Relaxed structures from a DFT study of these cases:
- MoO2Cl2 adsorbed on a full inhibitor layer of benzotriazole (bound by benzotriazole + OH* → C6H4N3* + H2O; 3.6 per nm²) on amorphous Al2O3 with 7.2 OH per nm²
- the reaction O-H* + MoO2Cl2 → O-MoO2Cl* + HCl at a full inhibitor layer of benzotriazole (bound by benzotriazole + OH* → C6H4N3* + H2O; 3.6 per nm²) on amorphous Al2O3 with 7.2 OH per nm²
- the reaction [C6H4N3]* + MoO2Cl2 → Cl* + [C6H4N3]MoO2Cl at a full inhibitor layer of benzotriazole (bound by benzotriazole + OH* → C6H4N3* + H2O; 3.6 per nm²) on amorphous Al2O3 with 7.2 OH per nm²
- MoO2Cl2 adsorbed on a full inhibitor layer of benzotriazole (bound by benzotriazole + OH* → C6H4N3* + H2O; 3.6 per nm²), less one molecule per cell, on amorphous Al2O3 with 7.2 OH per nm²
- the reaction O-H* + MoO2Cl2 → O-MoO2Cl* + HCl at a full inhibitor layer of benzotriazole (bound by benzotriazole + OH* → C6H4N3* + H2O; 3.6 per nm²), less one molecule per cell, on amorphous Al2O3 with 7.2 OH per nm²
- the reaction [C6H4N3]* + MoO2Cl2 → Cl* + [C6H4N3]MoO2Cl at a full inhibitor layer of benzotriazole (bound by benzotriazole + OH* → C6H4N3* + H2O; 3.6 per nm²), less one molecule per cell, on amorphous Al2O3 with 7.2 OH per nm²

They can include metastable forms and reference structures, such as a clean host or a free molecule. Learned potentials proposed many of the starting structures, and made any amorphous part.

A slab (Al36C18Cl2H23MoN9O60), relaxed in r2SCAN+rVV10 with the first 52 atoms held:
149
Lattice="10.3634 0 0 -0.0736 10.699 0 0 0 32.5" pbc="T T F"
H 0.559 4.656 6
H 9.607 0.713 6.199
H 5.632 10.403 6.731
O 0.467 5.129 6.829
O 9.748 10.666 6.761
H 9.216 6.821 7.071
O 5.081 10.394 7.52
H 5.85 3.325 7.611
H 1.074 0.032 7.696
O 8.667 6.339 7.703
O 9.895 2.857 7.856
O 7.309 9.059 7.923
O 7.394 1.112 8.008
O 5.21 2.731 8.013
O 2.407 3.369 8.13
Al 9.449 4.684 8.081
Al 1.776 5.05 8.104
O 2.843 6.349 8.106
Al 8.641 10.293 8.097
O 1.708 0.529 8.281
Al 1.059 2.227 8.485
Al 5.694 1.061 8.626
O 7.882 4.029 8.639
O 9.609 8.793 8.656
Al 8.473 2.212 8.85
Al 5.698 9.097 8.78
Al 8.071 7.672 8.858
O 3.776 9.044 9.201
Al 3.864 3.176 9.336
O 0.419 4.942 9.326
O 9.387 0.712 9.424
Al 3.141 7.388 9.432
O 4.031 1.361 9.509
O 6.329 7.542 9.528
Al 2.936 10.63 9.5
O 5.972 10.427 9.972
Al 6.879 4.149 10.114
O 0.801 2.328 10.245
O 5.134 4.168 10.174
Al 10.305 8.272 10.16
O 1.593 7.613 10.329
O 9.011 7.104 10.36
O 7.605 2.534 10.503
O 2.728 4.054 10.619
Al 0.226 0.58 10.739
O 4.096 6.629 10.674
Al 0.954 4.024 10.781
O 1.936 10.629 10.955
O 7.274 5.504 11.122
Al 5.875 6.843 11.183
O 9.971 9.604 11.252
Al 4.009 4.947 11.604
Al 8.881 5.922 11.683
Al 5.915 10.151 11.652
O 10.09 4.59 11.954
Al 8.047 1.807 12.081
Al 1.995 7.302 12.105
O 6.363 8.428 12.129
O 9.775 1.324 12.203
O 7.069 0.448 12.519
O 4.413 10.553 12.534
O 2.484 5.67 12.576
O 5.234 5.973 12.621
Al 2.553 10.43 12.704
O 4.52 3.563 12.766
O 0.289 7.542 12.774
Al 10.063 9.228 12.924
O 2.759 8.563 13.073
O 7.612 3.061 13.21
O 2.318 1.48 13.315
O 8.698 6.031 13.48
O 0.888 10.278 13.56
Al 0.422 1.278 13.706
Al 6.009 3.317 13.792
Al 9.816 4.423 13.812
Al 7.009 8.502 13.779
Al 3.501 2.619 13.86
O 8.735 8.942 14.062
Al 5.182 0.181 14.16
O 0.17 2.905 14.323
Al 2.366 5.344 14.324
Al 5.161 6.131 14.331
O 5.07 1.893 14.514
Al 10.109 7.043 14.509
O 0.665 5.542 14.567
O 6.466 9.906 14.727
O 6.541 7.143 14.75
O 2.851 3.816 14.922
O 6.103 4.723 14.89
O 3.538 6.623 14.869
Al 2.872 8.358 14.938
O 9.366 0.882 14.989
Al 7.691 5.681 15.027
O 3.679 10.063 14.966
O 8.739 4.276 15.308
O 1.048 8.102 15.28
Al 8.12 10.332 15.38
Al 9.246 2.609 15.626
O 8.93 6.793 15.881
H 1.855 3.203 15.993
H 3.655 10.284 15.969
H 0.874 8.409 16.191
H 8.643 7.617 16.317
N 7.613 2.188 16.634
N 7.372 0.886 16.666
O 8.271 9.238 16.814
N 1.453 2.787 16.897
N 3.159 8.451 16.892
N 0.143 2.598 17.148
H 2.455 5.642 17.197
H 9.588 9.464 17.436
N 3.483 9.662 17.4
N 6.507 0.528 17.578
C 6.822 2.755 17.586
H 7.331 4.872 17.669
O 5.809 7.972 17.655
N 2.26 2.527 17.875
C 2.997 7.614 17.952
Cl 0.45 9.64 17.997
C 6.723 4.067 18.063
C 2.646 6.265 18.062
C 6.107 1.689 18.185
Mo 7.137 8.777 18.292
C 0.112 2.173 18.443
N 3.553 9.665 18.694
C 1.457 2.12 18.886
O 8.093 7.53 18.9
H 8.395 1.823 19.011
C 5.858 4.273 19.113
C 3.255 8.395 19.1
C 9.432 1.793 19.3
C 5.231 1.914 19.251
C 2.563 5.744 19.338
H 2.292 4.704 19.464
H 5.74 5.273 19.513
H 4.678 1.084 19.667
C 5.12 3.213 19.69
C 1.792 1.683 20.175
Cl 6.654 9.791 20.299
C 3.183 7.852 20.385
H 2.822 1.621 20.49
H 4.449 3.447 20.509
C 2.831 6.522 20.484
C 9.779 1.376 20.563
C 0.758 1.315 20.999
H 8.992 1.068 21.24
H 3.391 8.459 21.257
H 2.75 6.059 21.461
H 0.968 0.961 22

A slab (Al36C18ClH22MoN9O60), relaxed in r2SCAN+rVV10 with the first 52 atoms held:
147
Lattice="10.3634 0 0 -0.0736 10.699 0 0 0 32.5" pbc="T T F"
H 0.559 4.656 6
H 9.607 0.713 6.199
H 5.632 10.403 6.731
O 0.467 5.129 6.829
O 9.748 10.666 6.761
H 9.216 6.821 7.071
O 5.081 10.394 7.52
H 5.85 3.325 7.611
H 1.074 0.032 7.696
O 8.667 6.339 7.703
O 9.895 2.857 7.856
O 7.309 9.059 7.923
O 7.394 1.112 8.008
O 5.21 2.731 8.013
O 2.407 3.369 8.13
Al 9.449 4.684 8.081
Al 1.776 5.05 8.104
O 2.843 6.349 8.106
Al 8.641 10.293 8.097
O 1.708 0.529 8.281
Al 1.059 2.227 8.485
Al 5.694 1.061 8.626
O 7.882 4.029 8.639
O 9.609 8.793 8.656
Al 8.473 2.212 8.85
Al 5.698 9.097 8.78
Al 8.071 7.672 8.858
O 3.776 9.044 9.201
Al 3.864 3.176 9.336
O 0.419 4.942 9.326
O 9.387 0.712 9.424
Al 3.141 7.388 9.432
O 4.031 1.361 9.509
O 6.329 7.542 9.528
Al 2.936 10.63 9.5
O 5.972 10.427 9.972
Al 6.879 4.149 10.114
O 0.801 2.328 10.245
O 5.134 4.168 10.174
Al 10.305 8.272 10.16
O 1.593 7.613 10.329
O 9.011 7.104 10.36
O 7.605 2.534 10.503
O 2.728 4.054 10.619
Al 0.226 0.58 10.739
O 4.096 6.629 10.674
Al 0.954 4.024 10.781
O 1.936 10.629 10.955
O 7.274 5.504 11.122
Al 5.875 6.843 11.183
O 9.971 9.604 11.252
Al 4.009 4.947 11.604
Al 5.913 10.144 11.649
Al 8.883 5.922 11.683
O 10.087 4.584 11.952
Al 8.037 1.813 12.085
Al 1.991 7.299 12.099
O 6.375 8.428 12.132
O 9.764 1.317 12.203
O 7.017 0.484 12.536
O 4.411 10.54 12.523
O 2.492 5.676 12.581
O 5.229 5.982 12.632
O 0.274 7.521 12.741
Al 2.562 10.432 12.703
O 4.52 3.565 12.764
Al 10.071 9.215 12.92
O 2.741 8.561 13.073
O 7.615 3.082 13.204
O 2.323 1.479 13.321
O 8.683 6.01 13.484
O 0.895 10.272 13.552
Al 0.422 1.267 13.7
Al 6.009 3.323 13.791
Al 9.806 4.402 13.809
Al 7.018 8.485 13.789
Al 3.5 2.627 13.866
Al 5.229 0.191 14.132
O 8.753 8.893 14.057
O 0.181 2.892 14.317
Al 2.357 5.371 14.328
Al 5.154 6.14 14.347
O 5.072 1.897 14.51
Al 10.057 7.026 14.466
O 0.651 5.539 14.551
O 6.497 9.901 14.72
O 6.546 7.132 14.765
O 2.863 3.844 14.919
O 6.092 4.72 14.903
O 3.527 6.658 14.901
Al 2.836 8.386 14.936
O 3.709 10.059 14.94
O 9.377 0.854 14.986
Al 7.688 5.655 15.054
O 0.988 8.097 15.229
O 8.748 4.246 15.317
Al 8.14 10.304 15.423
Al 9.285 2.579 15.632
O 8.936 6.765 15.884
H 3.574 10.363 15.901
H 1.879 3.357 16.027
H 0.825 8.27 16.165
H 8.67 7.589 16.338
N 7.367 0.89 16.666
N 7.704 2.173 16.687
O 8.285 9.197 16.828
N 1.471 2.976 16.95
N 2.887 8.615 16.909
N 0.227 2.496 17.111
H 2.495 5.765 17.339
O 5.564 8.341 17.423
N 3.097 9.878 17.362
N 6.477 0.566 17.565
C 6.962 2.757 17.666
H 7.593 4.844 17.803
N 2.255 2.868 17.974
C 2.755 7.823 18.008
Mo 7.038 8.716 18.139
C 6.17 1.725 18.222
C 6.941 4.061 18.171
C 2.563 6.448 18.177
C 0.217 2.012 18.386
O 7.659 7.211 18.604
N 3.112 9.949 18.655
H 8.627 1.107 18.773
C 1.502 2.266 18.925
C 9.609 1.346 19.148
C 2.894 8.683 19.119
C 6.076 4.293 19.217
C 5.297 1.975 19.286
C 2.498 5.983 19.475
H 2.36 4.923 19.643
H 6.021 5.289 19.638
H 4.675 1.178 19.674
C 5.267 3.267 19.759
C 1.838 1.903 20.236
Cl 6.798 9.692 20.213
C 9.961 0.986 20.428
C 2.828 8.198 20.428
H 2.822 2.102 20.631
H 4.605 3.525 20.578
C 2.624 6.844 20.586
H 9.234 0.462 21.036
C 0.871 1.268 20.973
H 2.941 8.866 21.274
H 2.562 6.423 21.583
H 1.085 0.958 21.988

A slab (Al36C18Cl2H23MoN9O60), relaxed in r2SCAN+rVV10 with the first 52 atoms held:
149
Lattice="10.3634 0 0 -0.0736 10.699 0 0 0 32.5" pbc="T T F"
H 0.559 4.656 6
H 9.607 0.713 6.199
H 5.632 10.403 6.731
O 0.467 5.129 6.829
O 9.748 10.666 6.761
H 9.216 6.821 7.071
O 5.081 10.394 7.52
H 5.85 3.325 7.611
H 1.074 0.032 7.696
O 8.667 6.339 7.703
O 9.895 2.857 7.856
O 7.309 9.059 7.923
O 7.394 1.112 8.008
O 5.21 2.731 8.013
O 2.407 3.369 8.13
Al 9.449 4.684 8.081
Al 1.776 5.05 8.104
O 2.843 6.349 8.106
Al 8.641 10.293 8.097
O 1.708 0.529 8.281
Al 1.059 2.227 8.485
Al 5.694 1.061 8.626
O 7.882 4.029 8.639
O 9.609 8.793 8.656
Al 8.473 2.212 8.85
Al 5.698 9.097 8.78
Al 8.071 7.672 8.858
O 3.776 9.044 9.201
Al 3.864 3.176 9.336
O 0.419 4.942 9.326
O 9.387 0.712 9.424
Al 3.141 7.388 9.432
O 4.031 1.361 9.509
O 6.329 7.542 9.528
Al 2.936 10.63 9.5
O 5.972 10.427 9.972
Al 6.879 4.149 10.114
O 0.801 2.328 10.245
O 5.134 4.168 10.174
Al 10.305 8.272 10.16
O 1.593 7.613 10.329
O 9.011 7.104 10.36
O 7.605 2.534 10.503
O 2.728 4.054 10.619
Al 0.226 0.58 10.739
O 4.096 6.629 10.674
Al 0.954 4.024 10.781
O 1.936 10.629 10.955
O 7.274 5.504 11.122
Al 5.875 6.843 11.183
O 9.971 9.604 11.252
Al 4.009 4.947 11.604
Al 8.884 5.923 11.696
Al 5.917 10.149 11.661
O 10.077 4.562 11.958
Al 8.053 1.812 12.074
Al 1.975 7.299 12.091
O 6.355 8.419 12.14
O 9.781 1.336 12.212
O 7.078 0.461 12.493
O 2.466 5.664 12.552
O 5.235 5.958 12.613
O 4.405 10.548 12.554
O 0.267 7.499 12.745
Al 2.537 10.4 12.706
O 4.499 3.594 12.818
Al 10.048 9.19 12.917
O 2.758 8.536 13.072
O 7.625 3.092 13.187
O 2.296 1.446 13.304
O 8.666 5.981 13.496
O 0.87 10.244 13.562
Al 0.369 1.227 13.741
Al 3.516 2.537 13.796
Al 6.03 3.303 13.81
Al 9.744 4.363 13.815
Al 7.016 8.477 13.797
O 8.743 8.867 14.042
Al 5.149 0.145 14.199
Al 2.307 5.388 14.28
Al 5.174 6.11 14.317
O 0.226 2.881 14.383
O 5.055 1.881 14.507
O 0.617 5.502 14.549
Al 10.069 7.033 14.521
O 6.455 9.896 14.691
O 2.637 3.72 14.825
O 6.523 7.121 14.771
H 1.705 3.352 14.944
O 6.086 4.699 14.915
O 3.533 6.548 14.856
Al 2.852 8.324 14.94
O 9.329 0.875 15.004
O 3.624 10.059 14.98
Al 7.694 5.652 15.08
O 8.729 4.211 15.337
O 1.07 8.028 15.275
Al 8.07 10.332 15.462
Al 9.312 2.569 15.766
O 8.899 6.779 15.902
H 3.583 10.267 15.987
H 8.577 7.648 16.311
H 0.85 8.272 16.25
N 7.244 0.912 16.661
O 8.228 9.095 16.702
N 7.699 2.167 16.756
N 3.295 8.362 16.861
H 2.856 5.487 17.087
H 7.583 9.192 17.408
N 3.448 9.594 17.409
N 6.243 0.656 17.458
Cl 0.399 2.552 17.457
C 6.936 2.782 17.689
N 0.429 8.678 17.723
H 7.712 4.802 17.919
C 3.174 7.489 17.897
H 10.313 5.875 18.046
C 2.933 6.114 17.965
N 0.39 9.926 18.021
C 6.012 1.811 18.139
C 6.977 4.07 18.235
C 10.216 7.93 18.721
N 3.449 9.575 18.702
C 10.005 6.555 18.829
C 3.273 8.269 19.07
C 5.104 2.091 19.167
C 6.081 4.331 19.247
C 2.777 5.569 19.222
N 10.164 10.073 19.246
H 2.557 4.513 19.3
H 4.408 1.333 19.506
C 5.167 3.353 19.712
H 6.074 5.31 19.712
C 9.806 8.822 19.719
O 8.835 2.093 19.878
C 9.377 6.114 19.978
H 9.19 5.054 20.108
Mo 10.202 1.171 20.196
C 3.136 7.698 20.34
C 2.879 6.343 20.395
H 4.503 3.619 20.525
Cl 1.725 2.37 20.553
C 9.169 8.379 20.876
C 8.969 7.012 20.98
H 3.208 8.306 21.233
H 2.739 5.86 21.355
O 9.913 0.532 21.72
H 8.849 9.06 21.652
H 8.476 6.621 21.863

A slab (Al36C12ClH19N6O58), relaxed in r2SCAN+rVV10 with the first 52 atoms held:
132
Lattice="10.3634 0 0 -0.0736 10.699 0 0 0 32.5" pbc="T T F"
H 0.559 4.656 6
H 9.607 0.713 6.199
H 5.632 10.403 6.731
O 0.467 5.129 6.829
O 9.748 10.666 6.761
H 9.216 6.821 7.071
O 5.081 10.394 7.52
H 5.85 3.325 7.611
H 1.074 0.032 7.696
O 8.667 6.339 7.703
O 9.895 2.857 7.856
O 7.309 9.059 7.923
O 7.394 1.112 8.008
O 5.21 2.731 8.013
O 2.407 3.369 8.13
Al 9.449 4.684 8.081
Al 1.776 5.05 8.104
O 2.843 6.349 8.106
Al 8.641 10.293 8.097
O 1.708 0.529 8.281
Al 1.059 2.227 8.485
Al 5.694 1.061 8.626
O 7.882 4.029 8.639
O 9.609 8.793 8.656
Al 8.473 2.212 8.85
Al 5.698 9.097 8.78
Al 8.071 7.672 8.858
O 3.776 9.044 9.201
Al 3.864 3.176 9.336
O 0.419 4.942 9.326
O 9.387 0.712 9.424
Al 3.141 7.388 9.432
O 4.031 1.361 9.509
O 6.329 7.542 9.528
Al 2.936 10.63 9.5
O 5.972 10.427 9.972
Al 6.879 4.149 10.114
O 0.801 2.328 10.245
O 5.134 4.168 10.174
Al 10.305 8.272 10.16
O 1.593 7.613 10.329
O 9.011 7.104 10.36
O 7.605 2.534 10.503
O 2.728 4.054 10.619
Al 0.226 0.58 10.739
O 4.096 6.629 10.674
Al 0.954 4.024 10.781
O 1.936 10.629 10.955
O 7.274 5.504 11.122
Al 5.875 6.843 11.183
O 9.971 9.604 11.252
Al 4.009 4.947 11.604
Al 8.884 5.934 11.694
Al 5.889 10.129 11.652
O 10.08 4.59 11.937
Al 8.009 1.815 12.093
Al 1.999 7.281 12.09
O 9.727 1.296 12.204
O 6.384 8.44 12.177
O 6.922 0.524 12.573
O 2.49 5.648 12.577
O 5.238 5.972 12.619
O 4.397 10.527 12.552
O 0.296 7.466 12.69
Al 2.552 10.411 12.687
O 4.458 3.609 12.829
Al 10.112 9.161 12.902
O 2.739 8.551 13.08
O 7.585 3.122 13.155
O 2.326 1.441 13.334
O 8.662 5.982 13.498
O 0.884 10.269 13.542
Al 0.382 1.257 13.709
Al 3.524 2.54 13.849
Al 6.006 3.342 13.787
Al 9.775 4.404 13.79
Al 7.093 8.491 13.841
O 8.844 8.7 14.009
Al 5.349 0.178 14.12
O 0.221 2.92 14.24
Al 2.316 5.385 14.313
Al 5.174 6.148 14.327
O 5.09 1.889 14.481
Al 9.999 7.068 14.468
O 0.626 5.561 14.552
O 6.535 7.143 14.796
O 6.661 9.946 14.776
O 6.08 4.721 14.906
O 3.528 6.59 14.866
Al 2.866 8.351 14.945
O 9.414 0.928 15.046
O 2.812 3.782 14.955
O 3.949 9.894 15.024
Al 7.689 5.636 15.104
O 1.007 8.11 15.21
O 8.755 4.211 15.308
H 2.176 3.456 15.641
Al 8.158 10.463 15.64
Al 9.49 2.644 15.75
O 8.911 6.747 15.931
H 0.717 8.539 16.027
H 4.126 9.973 16.021
H 8.678 7.606 16.361
N 7.332 1.09 16.748
O 8.758 9.247 16.743
N 7.976 2.259 16.947
N 3.02 8.355 16.901
H 1.147 6.109 17.052
N 6.099 1.089 17.177
Cl 0.807 2.774 17.189
N 3.882 9.236 17.469
C 7.085 3.073 17.561
C 5.89 2.328 17.693
H 8.64 9.409 17.681
H 8.102 4.964 17.916
C 1.671 6.467 17.931
C 2.572 7.539 17.898
C 7.172 4.411 17.975
C 4.725 2.914 18.21
H 3.807 2.346 18.301
C 6.014 4.97 18.473
C 4.805 4.238 18.577
N 4.023 9.046 18.741
H 6.018 6.004 18.8
H 3.928 4.741 18.965
C 3.22 7.987 19.07
H 0.762 5.042 19.223
C 1.447 5.879 19.162
C 2.095 6.325 20.333
C 2.988 7.377 20.306
H 3.488 7.728 21.2
H 1.884 5.824 21.27

A molecule (C6ClH4MoN3O2), relaxed in r2SCAN+rVV10:
17
C6ClH4MoN3O2
C -1.731 -2.112 0.683
C -0.475 -2.543 0.196
C 0.504 -1.657 -0.194
C 0.188 -0.299 -0.083
N 0.879 0.83 -0.362
N 0.058 1.848 -0.049
N -1.104 1.51 0.407
C -1.073 0.142 0.404
C -2.053 -0.778 0.794
H -2.458 -2.86 0.974
H -0.281 -3.606 0.132
H 1.464 -1.987 -0.566
H -3.013 -0.444 1.165
Mo 1.821 2.734 -0.709
O 2.22 3.733 0.582
O 1.29 3.706 -1.972
Cl 3.765 1.783 -1.401
